Relaxed structures: Pnma Ca3SiO(001) on Fm-3m PbTe(110)

1 cell of Ca3SiO(001) on 2 of PbTe(110), with [100] along [001]; the film is strained by −1.8% and −1.9% in the plane and +1.1% along its normal. The learned potential PET-MAD placed the film on the substrate, for up to three pairs of terminations. DFT then relaxed up to 6 Å on each side of the interface, with the rest of the substrate held and the rest of the film rigid, and the same atoms of each slab alone.

The interface (42 Ca, 14 O, 20 Pb, 14 Si and 20 Te atoms), relaxed in r2SCAN+rVV10:
110
Lattice="0 6.5078 0 -9.2034 0 0 0 0 60.48" pbc="T T F"
Te -6.905 6.439 7.67
Te -2.303 6.439 7.67
Pb -6.904 3.416 7.848
Pb -2.302 3.416 7.848
Pb -4.602 6.506 9.778
Pb 0 6.506 9.778
Te -4.604 3.228 9.901
Te -0.003 3.228 9.901
Te -6.902 0 12.312
Te -2.301 0 12.312
Pb -6.902 3.254 12.312
Pb -2.301 3.254 12.312
Pb -4.602 0 14.613
Pb 0 0 14.613
Te -4.602 3.254 14.613
Te 0 3.254 14.613
Te -6.902 0 16.913
Te -2.301 0 16.913
Pb -6.902 3.254 16.913
Pb -2.301 3.254 16.913
Pb -4.602 0 19.214
Pb 0 0 19.214
Te -4.602 3.254 19.214
Te 0 3.254 19.214
Te -6.902 0 21.515
Te -2.301 0 21.515
Pb -6.902 3.254 21.515
Pb -2.301 3.254 21.515
Pb -4.602 0 23.816
Pb 0 0 23.816
Te -4.602 3.254 23.816
Te 0 3.254 23.816
Te -2.303 6.503 25.944
Pb -6.912 3.25 26.047
Pb -2.293 3.318 25.988
Te -6.92 0.023 26.592
Te -4.58 3.417 28.297
Te -0.018 3.416 28.337
Pb -4.412 0.407 28.715
Pb -0.209 0.431 28.761
Ca -2.297 4.795 30.02
Ca -6.906 4.877 29.958
Ca -4.622 2.91 31.351
Ca -9.183 2.96 31.463
O -6.891 3.205 31.533
O -2.312 3.171 31.553
Si -9.158 6.28 31.564
Si -4.633 6.253 31.557
Ca -2.349 1.321 32.894
Ca -6.852 1.362 32.937
Ca -2.398 4.548 33.303
Ca -6.811 4.592 33.276
Ca -9.202 6.384 34.633
Si -4.606 3.076 34.84
Si -0.001 3.114 34.806
O -6.914 6.375 34.806
O -2.289 6.364 34.785
Ca -4.603 6.427 34.961
Ca -7.061 1.543 36.421
Ca -2.144 1.533 36.429
Ca -7.058 4.797 36.514
Ca -2.142 4.786 36.508
Ca -4.601 3.122 37.911
O -6.901 3.119 38.149
O -2.3 3.12 38.148
Si -4.6 6.357 38.133
Si -0.002 6.39 38.163
Ca -9.201 3.117 38.387
Ca -6.739 1.443 39.783
Ca -2.451 1.453 39.789
Ca -6.74 4.697 39.879
Ca -2.455 4.707 39.872
Ca -9.202 6.37 41.274
Si -4.6 3.104 41.527
Si -0.003 3.135 41.495
O -6.902 6.374 41.511
O -2.3 6.373 41.512
Ca -4.6 6.377 41.75
Ca -7.061 1.543 43.147
Ca -2.144 1.533 43.154
Ca -7.058 4.797 43.24
Ca -2.142 4.786 43.233
Ca -4.601 3.122 44.637
O -6.901 3.119 44.875
O -2.3 3.12 44.874
Si -4.6 6.357 44.859
Si -0.002 6.39 44.889
Ca -9.201 3.117 45.112
Ca -6.739 1.443 46.509
Ca -2.451 1.453 46.515
Ca -6.74 4.697 46.605
Ca -2.455 4.707 46.598
Ca -9.2 6.309 48.063
Si -4.6 3.138 48.239
Si -0.001 3.171 48.181
O -6.89 6.372 48.202
O -2.311 6.374 48.203
Ca -4.598 6.375 48.401
Ca -7.027 1.648 49.719
Ca -2.174 1.647 49.722
Ca -6.948 4.837 50.079
Ca -2.247 4.835 50.076
Si 0.001 6.461 51.341
Si -4.603 6.442 51.397
O -6.93 2.932 51.628
O -2.278 2.931 51.629
Ca -4.601 3.208 51.624
Ca 0 3.317 51.856
Ca -6.904 0.938 52.814
Ca -2.296 0.937 52.815

The strained slab of Pnma Ca3SiO(001) alone (42 Ca, 14 O and 14 Si atoms), relaxed in r2SCAN+rVV10:
70
Lattice="0 6.5078 0 -9.2034 0 0 0 0 35.84" pbc="T T F"
Ca -6.914 5.301 6.61
Ca -2.293 5.301 6.609
Ca -4.604 2.939 7.638
Ca -0.002 3.01 7.814
O -6.887 3.316 7.805
O -2.321 3.316 7.805
Si -4.604 6.285 8.044
Si -0.002 6.303 8.031
Ca -6.853 1.407 9.36
Ca -2.354 1.408 9.363
Ca -6.8 4.593 9.697
Ca -2.407 4.594 9.694
Ca -0.001 6.369 11.039
Si -4.603 3.062 11.223
Si -0.002 3.093 11.165
O -6.913 6.375 11.219
O -2.292 6.373 11.219
Ca -4.603 6.418 11.379
Ca -7.062 1.537 12.83
Ca -2.144 1.526 12.837
Ca -7.058 4.79 12.923
Ca -2.143 4.78 12.916
Ca -4.601 3.116 14.319
Si -4.6 6.351 14.541
O -6.902 3.113 14.557
O -2.3 3.114 14.556
Si -0.002 6.383 14.572
Ca -9.201 3.11 14.795
Ca -6.739 1.436 16.192
Ca -2.451 1.446 16.197
Ca -6.74 4.69 16.288
Ca -2.455 4.7 16.281
Ca -9.202 6.363 17.682
Si -4.6 3.098 17.935
Si -0.004 3.128 17.904
O -6.902 6.367 17.919
O -2.3 6.367 17.92
Ca -4.601 6.37 18.158
Ca -7.062 1.537 19.556
Ca -2.144 1.526 19.563
Ca -7.058 4.79 19.649
Ca -2.143 4.78 19.642
Ca -4.601 3.116 21.045
O -6.902 3.113 21.283
O -2.3 3.114 21.282
Si -4.6 6.351 21.267
Si -0.002 6.383 21.298
Ca -9.201 3.11 21.521
Ca -6.739 1.436 22.917
Ca -2.451 1.446 22.923
Ca -6.74 4.69 23.014
Ca -2.455 4.7 23.007
Ca -9.2 6.303 24.471
Si -4.6 3.132 24.647
Si -0.001 3.164 24.59
O -6.891 6.365 24.611
O -2.311 6.367 24.611
Ca -4.599 6.369 24.809
Ca -7.027 1.642 26.127
Ca -2.174 1.64 26.131
Ca -6.949 4.831 26.488
Ca -2.247 4.829 26.485
Si 0 6.454 27.75
Si -4.603 6.435 27.806
O -6.931 2.925 28.037
O -2.278 2.925 28.038
Ca -4.602 3.201 28.033
Ca 0 3.31 28.264
Ca -6.905 0.932 29.223
Ca -2.296 0.93 29.223

The interface (42 Ca, 14 O, 20 Pb, 14 Si and 20 Te atoms), relaxed in r2SCAN+rVV10:
110
Lattice="0 6.5078 0 -9.2034 0 0 0 0 60.48" pbc="T T F"
Te -6.905 6.439 7.663
Te -2.303 6.439 7.663
Pb -6.904 3.416 7.84
Pb -2.302 3.416 7.84
Pb -4.602 6.506 9.77
Pb 0 6.506 9.77
Te -4.604 3.228 9.893
Te -0.003 3.228 9.893
Te -6.902 0 12.304
Te -2.301 0 12.304
Pb -6.902 3.254 12.304
Pb -2.301 3.254 12.304
Pb -4.602 0 14.604
Pb 0 0 14.604
Te -4.602 3.254 14.604
Te 0 3.254 14.604
Te -6.902 0 16.905
Te -2.301 0 16.905
Pb -6.902 3.254 16.905
Pb -2.301 3.254 16.905
Pb -4.602 0 19.206
Pb 0 0 19.206
Te -4.602 3.254 19.206
Te 0 3.254 19.206
Te -6.902 0 21.507
Te -2.301 0 21.507
Pb -6.902 3.254 21.507
Pb -2.301 3.254 21.507
Pb -4.602 0 23.808
Pb 0 0 23.808
Te -4.602 3.254 23.808
Te 0 3.254 23.808
Te -2.302 6.501 25.917
Pb -2.293 3.17 25.981
Pb -6.911 3.256 26.048
Te -6.92 6.447 26.636
Te -4.579 3.038 28.285
Te -0.016 3.041 28.324
Pb -4.392 6.037 28.726
Pb -0.225 6.016 28.768
Ca -6.905 1.564 29.932
Ca -2.294 1.661 29.994
Ca -4.623 3.542 31.336
Ca -9.178 3.498 31.447
O -6.888 3.237 31.519
O -2.31 3.273 31.538
Si -9.153 0.164 31.563
Si -4.633 0.183 31.553
Ca -2.349 5.09 32.93
Ca -6.849 5.045 32.981
Ca -6.809 1.819 33.228
Ca -2.396 1.865 33.256
Ca -9.2 0.048 34.632
O -6.912 0.081 34.808
O -2.288 0.089 34.784
Si -4.602 3.364 34.827
Si 0 3.358 34.793
Ca -4.601 0.016 34.963
Ca -7.06 1.741 36.42
Ca -2.142 1.73 36.427
Ca -7.056 4.995 36.512
Ca -2.141 4.984 36.506
Ca -4.6 3.32 37.909
Si -4.598 0.047 38.131
O -6.9 3.317 38.147
O -2.299 3.318 38.146
Si 0 0.08 38.162
Ca -9.199 3.314 38.385
Ca -6.737 1.64 39.781
Ca -2.449 1.65 39.787
Ca -6.738 4.894 39.877
Ca -2.453 4.904 39.87
Ca -9.2 0.06 41.272
O -6.9 0.064 41.509
O -2.298 0.063 41.51
Si -4.598 3.302 41.525
Si -0.002 3.333 41.493
Ca -4.599 0.067 41.748
Ca -7.06 1.741 43.145
Ca -2.142 1.73 43.153
Ca -7.056 4.995 43.238
Ca -2.141 4.984 43.232
Ca -4.6 3.32 44.635
Si -4.598 0.047 44.857
Si 0 0.08 44.887
O -6.9 3.317 44.873
O -2.299 3.318 44.872
Ca -9.199 3.314 45.111
Ca -6.737 1.64 46.507
Ca -2.449 1.65 46.513
Ca -6.738 4.894 46.603
Ca -2.453 4.904 46.596
Ca -9.198 0.126 48.055
O -6.89 0.048 48.2
O -2.309 0.05 48.2
Si -9.202 3.272 48.183
Si -4.599 3.272 48.241
Ca -4.597 0.074 48.398
Ca -7.027 4.808 49.755
Ca -2.169 4.809 49.754
Ca -6.952 1.622 50.043
Ca -2.243 1.623 50.045
Si -9.202 6.498 51.34
Si -4.602 0.002 51.395
Ca -4.602 3.214 51.634
O -6.929 3.511 51.641
O -2.274 3.511 51.641
Ca 0.001 3.108 51.876
Ca -6.903 5.517 52.825
Ca -2.299 5.516 52.823

The strained slab of Pnma Ca3SiO(001) alone (42 Ca, 14 O and 14 Si atoms), relaxed in r2SCAN+rVV10:
70
Lattice="0 6.5078 0 -9.2034 0 0 0 0 35.84" pbc="T T F"
Ca -6.911 1.12 6.595
Ca -2.29 1.121 6.597
Ca -4.601 3.513 7.608
O -6.882 3.116 7.785
O -2.319 3.116 7.786
Ca -9.202 3.44 7.791
Si -9.202 0.129 8.03
Si -4.601 0.14 8.041
Ca -6.848 5.009 9.395
Ca -2.353 5.011 9.392
Ca -6.791 1.827 9.656
Ca -2.408 1.829 9.659
Ca -9.201 0.063 11.036
O -6.909 0.082 11.219
O -2.289 0.08 11.219
Si -9.201 3.372 11.158
Si -4.6 3.377 11.218
Ca -4.599 0.02 11.381
Ca -7.058 1.75 12.83
Ca -2.141 1.739 12.837
Ca -7.055 5.003 12.923
Ca -2.139 4.992 12.916
Ca -4.598 3.329 14.32
Si -4.597 0.056 14.541
Si -9.202 0.088 14.572
O -6.898 3.326 14.557
O -2.297 3.326 14.557
Ca -9.198 3.323 14.795
Ca -6.736 1.649 16.192
Ca -2.448 1.659 16.198
Ca -6.737 4.903 16.288
Ca -2.452 4.913 16.281
Ca -9.199 0.068 17.682
O -6.899 0.072 17.92
O -2.297 0.071 17.92
Si -4.597 3.31 17.935
Si 0 3.341 17.904
Ca -4.598 0.075 18.158
Ca -7.058 1.75 19.556
Ca -2.141 1.739 19.563
Ca -7.055 5.003 19.649
Ca -2.139 4.992 19.642
Ca -4.598 3.329 21.046
Si -9.202 0.088 21.298
Si -4.597 0.056 21.267
O -6.898 3.326 21.283
O -2.297 3.326 21.283
Ca -9.198 3.323 21.521
Ca -6.736 1.649 22.918
Ca -2.448 1.659 22.924
Ca -6.737 4.903 23.014
Ca -2.452 4.913 23.007
Ca -9.197 0.135 24.466
O -6.888 0.056 24.61
O -2.307 0.059 24.611
Si -9.201 3.28 24.594
Si -4.598 3.281 24.652
Ca -4.595 0.083 24.809
Ca -7.026 4.817 26.166
Ca -2.168 4.817 26.165
Ca -6.951 1.631 26.453
Ca -2.241 1.632 26.456
Si -4.601 0.01 27.805
Si -9.2 6.507 27.751
Ca -4.6 3.223 28.045
O -6.928 3.52 28.052
O -2.273 3.52 28.051
Ca -9.201 3.116 28.286
Ca -6.902 5.526 29.235
Ca -2.297 5.525 29.234

The interface (42 Ca, 14 O, 20 Pb, 14 Si and 20 Te atoms), relaxed in r2SCAN+rVV10:
110
Lattice="0 6.5078 0 -9.2034 0 0 0 0 60.48" pbc="T T F"
Te -6.905 6.439 7.659
Te -2.303 6.439 7.659
Pb -6.904 3.416 7.836
Pb -2.302 3.416 7.836
Pb -4.602 6.506 9.766
Pb 0 6.506 9.766
Te -4.604 3.228 9.889
Te -0.003 3.228 9.889
Te -6.902 0 12.3
Te -2.301 0 12.3
Pb -6.902 3.254 12.3
Pb -2.301 3.254 12.3
Pb -4.602 0 14.601
Pb 0 0 14.601
Te -4.602 3.254 14.601
Te 0 3.254 14.601
Te -6.902 0 16.902
Te -2.301 0 16.902
Pb -6.902 3.254 16.902
Pb -2.301 3.254 16.902
Pb -4.602 0 19.203
Pb 0 0 19.203
Te -4.602 3.254 19.203
Te 0 3.254 19.203
Te -6.902 0 21.504
Te -2.301 0 21.504
Pb -6.902 3.254 21.504
Pb -2.301 3.254 21.504
Pb -4.602 0 23.804
Pb 0 0 23.804
Te -4.602 3.254 23.804
Te 0 3.254 23.804
Te -2.303 6.498 25.942
Pb -6.911 3.252 26.033
Pb -2.292 3.298 25.979
Te -6.919 0.001 26.53
Te -4.578 3.375 28.282
Te -0.015 3.373 28.322
Pb -4.429 0.358 28.689
Pb -0.185 0.381 28.735
Ca -2.293 4.748 30.009
Ca -6.903 4.821 29.951
Ca -4.615 2.855 31.335
Ca -9.181 2.903 31.448
O -6.886 3.149 31.521
O -2.308 3.118 31.54
Si -9.157 6.227 31.547
Si -4.625 6.2 31.541
Ca -6.846 1.304 32.922
Ca -2.345 1.268 32.884
Ca -6.806 4.533 33.266
Ca -2.393 4.494 33.29
Ca -9.197 6.327 34.619
Si -4.6 3.02 34.828
Si -9.2 3.057 34.794
O -6.909 6.317 34.794
O -2.285 6.307 34.774
Ca -4.598 6.369 34.949
Ca -7.056 1.485 36.409
Ca -2.139 1.475 36.416
Ca -7.053 4.739 36.502
Ca -2.137 4.728 36.495
Ca -4.596 3.064 37.899
O -6.896 3.061 38.137
O -2.295 3.062 38.136
Si -4.595 6.299 38.12
Si -9.2 6.332 38.151
Ca -9.196 3.058 38.375
Ca -6.734 1.384 39.771
Ca -2.446 1.394 39.777
Ca -6.735 4.639 39.867
Ca -2.45 4.649 39.86
Ca -9.197 6.312 41.261
Si -4.595 3.046 41.514
Si -9.202 3.077 41.483
O -6.897 6.316 41.499
O -2.295 6.315 41.499
Ca -4.596 6.319 41.737
Ca -7.056 1.485 43.135
Ca -2.139 1.475 43.142
Ca -7.053 4.739 43.228
Ca -2.137 4.728 43.221
Ca -4.596 3.064 44.625
Si -4.595 6.299 44.846
O -6.896 3.061 44.862
O -2.295 3.062 44.862
Si -9.2 6.332 44.877
Ca -9.196 3.058 45.1
Ca -6.734 1.384 46.497
Ca -2.446 1.394 46.503
Ca -6.735 4.639 46.593
Ca -2.45 4.649 46.586
Ca -9.197 6.315 48.041
Si -4.598 3.05 48.234
Si -9.195 3.068 48.191
O -6.886 6.325 48.184
O -2.306 6.293 48.187
Ca -4.593 6.323 48.378
Ca -2.19 1.521 49.726
Ca -6.999 4.63 49.759
Ca -6.961 1.442 50.006
Ca -2.23 4.703 50.05
Si -9.197 6.326 51.339
Si -4.602 6.322 51.362
O -2.282 2.753 51.645
Ca -4.603 3.055 51.624
O -6.915 3.381 51.655
Ca -9.194 3.055 51.816
Ca -2.31 0.735 52.806
Ca -6.887 5.41 52.818

The strained slab of Pnma Ca3SiO(001) alone (42 Ca, 14 O and 14 Si atoms), relaxed in r2SCAN+rVV10:
70
Lattice="0 6.5078 0 -9.2034 0 0 0 0 35.84" pbc="T T F"
Ca -6.909 5.241 6.603
Ca -2.289 5.242 6.601
Ca -4.598 2.881 7.633
Ca -9.201 2.949 7.804
O -6.883 3.256 7.798
O -2.315 3.256 7.797
Si -9.201 6.243 8.023
Si -4.599 6.225 8.037
Ca -6.848 1.346 9.352
Ca -2.349 1.348 9.356
Ca -6.797 4.531 9.69
Ca -2.399 4.534 9.687
Ca -9.199 6.309 11.033
Si -9.199 3.032 11.159
Si -4.597 3.001 11.215
O -6.908 6.313 11.212
O -2.286 6.311 11.212
Ca -4.597 6.356 11.37
Ca -7.056 1.475 12.823
Ca -2.138 1.464 12.83
Ca -7.052 4.729 12.916
Ca -2.137 4.718 12.909
Ca -4.596 3.054 14.312
O -2.294 3.051 14.549
Si -4.594 6.289 14.534
O -6.896 3.051 14.55
Si -9.2 6.321 14.565
Ca -9.195 3.048 14.788
Ca -6.733 1.374 16.184
Ca -2.445 1.384 16.19
Ca -6.734 4.628 16.281
Ca -2.449 4.638 16.274
Ca -9.196 6.301 17.675
Si -4.595 3.035 17.928
Si -9.201 3.067 17.897
O -6.896 6.305 17.912
O -2.294 6.304 17.913
Ca -4.595 6.308 18.151
Ca -7.056 1.475 19.549
Ca -2.138 1.464 19.556
Ca -7.052 4.729 19.641
Ca -2.137 4.718 19.635
Ca -4.596 3.054 21.038
O -6.896 3.051 21.276
O -2.294 3.051 21.275
Si -9.2 6.321 21.291
Si -4.594 6.289 21.26
Ca -9.195 3.048 21.514
Ca -6.733 1.374 22.91
Ca -2.445 1.384 22.916
Ca -6.734 4.628 23.007
Ca -2.449 4.638 23
Ca -9.196 6.305 24.454
Si -4.597 3.039 24.647
Si -9.194 3.057 24.604
O -6.885 6.315 24.598
O -2.305 6.283 24.601
Ca -4.592 6.312 24.791
Ca -2.189 1.51 26.139
Ca -6.998 4.62 26.173
Ca -6.96 1.431 26.42
Ca -2.229 4.693 26.464
Si -9.196 6.316 27.753
Si -4.602 6.312 27.776
Ca -4.602 3.045 28.038
O -2.281 2.743 28.059
O -6.915 3.371 28.069
Ca -9.194 3.045 28.229
Ca -2.309 0.725 29.22
Ca -6.886 5.399 29.232
